Relaxed surfaces of PdAg3 (Pm-3m)

Miller indices refer to the conventional cell with roughly a = 4.0 Å. A slab's termination, or an adsorbate's site, needn't be the most stable one. Unless it was free, the lattice is the bulk crystal's, which may come from another functional.

A (111) slab (12 Ag and 4 Pd atoms), relaxed in RPBE:
16
Lattice="5.8631 0 0 2.9315 5.0776 0 0 0 21.5807" pbc="T T F"
Ag 4.403 2.542 7.19
Ag 7.323 2.542 7.19
Ag 5.863 5.07 7.19
Pd 0 0 7.309
Ag 1.476 0.852 9.605
Ag 4.387 0.852 9.605
Ag 2.932 3.374 9.605
Pd 5.863 3.385 9.578
Pd 2.932 1.693 12.003
Ag 5.863 1.704 11.976
Ag 4.407 4.226 11.976
Ag 7.319 4.226 11.976
Pd 0 0 14.271
Ag 2.932 0.007 14.391
Ag 1.472 2.535 14.391
Ag 4.391 2.535 14.391

A (111) slab with H added as an adsorbate (12 Ag, 1 H and 4 Pd atoms), relaxed in RPBE with the first 8 atoms held:
17
Lattice="5.8631 0 0 2.9315 5.0776 0 0 0 21.5807" pbc="T T F"
Ag 4.403 2.542 5.94
Ag 7.323 2.542 5.94
Ag 5.863 5.07 5.94
Pd 0 0 6.059
Pd 5.863 3.385 8.328
Ag 1.476 0.852 8.355
Ag 4.387 0.852 8.355
Ag 2.932 3.374 8.355
Ag 5.863 1.717 10.713
Ag 4.408 4.24 10.742
Ag 7.318 4.24 10.742
Pd 2.932 1.729 10.764
Pd 5.863 0.056 13.087
Ag 2.932 0.061 13.161
Ag 4.383 2.593 13.186
Ag 7.343 2.593 13.186
H 5.863 1.507 13.988

A (111) slab with H added as an adsorbate (12 Ag, 1 H and 4 Pd atoms), relaxed in RPBE with the first 8 atoms held:
17
Lattice="5.8631 0 0 2.9315 5.0776 0 0 0 21.5807" pbc="T T F"
Ag 4.403 2.542 5.94
Ag 7.323 2.542 5.94
Ag 5.863 5.07 5.94
Pd 0 0 6.059
Pd 5.863 3.385 8.328
Ag 1.476 0.852 8.355
Ag 4.387 0.852 8.355
Ag 2.932 3.374 8.355
Pd 2.898 1.712 10.748
Ag 5.855 1.712 10.722
Ag 7.308 4.228 10.722
Ag 4.401 4.229 10.764
Pd 5.841 0.013 13.08
Ag 2.896 0.019 13.187
Ag 4.363 2.56 13.187
Ag 7.304 2.553 13.153
H 4.596 0.731 13.989

A (111) slab with H added as an adsorbate (12 Ag, 1 H and 4 Pd atoms), relaxed in RPBE with the first 8 atoms held:
17
Lattice="5.8631 0 0 2.9315 5.0776 0 0 0 21.5807" pbc="T T F"
Ag 4.403 2.542 5.94
Ag 7.323 2.542 5.94
Ag 5.863 5.07 5.94
Pd 0 0 6.059
Pd 5.863 3.385 8.328
Ag 1.476 0.852 8.355
Ag 4.387 0.852 8.355
Ag 2.932 3.374 8.355
Ag 5.863 1.706 10.734
Ag 4.409 4.225 10.734
Ag 7.317 4.225 10.734
Pd 2.932 1.693 10.778
Pd 0 0 13.08
Ag 2.932 0.007 13.2
Ag 1.472 2.535 13.2
Ag 4.391 2.535 13.2
H 0 0 14.651
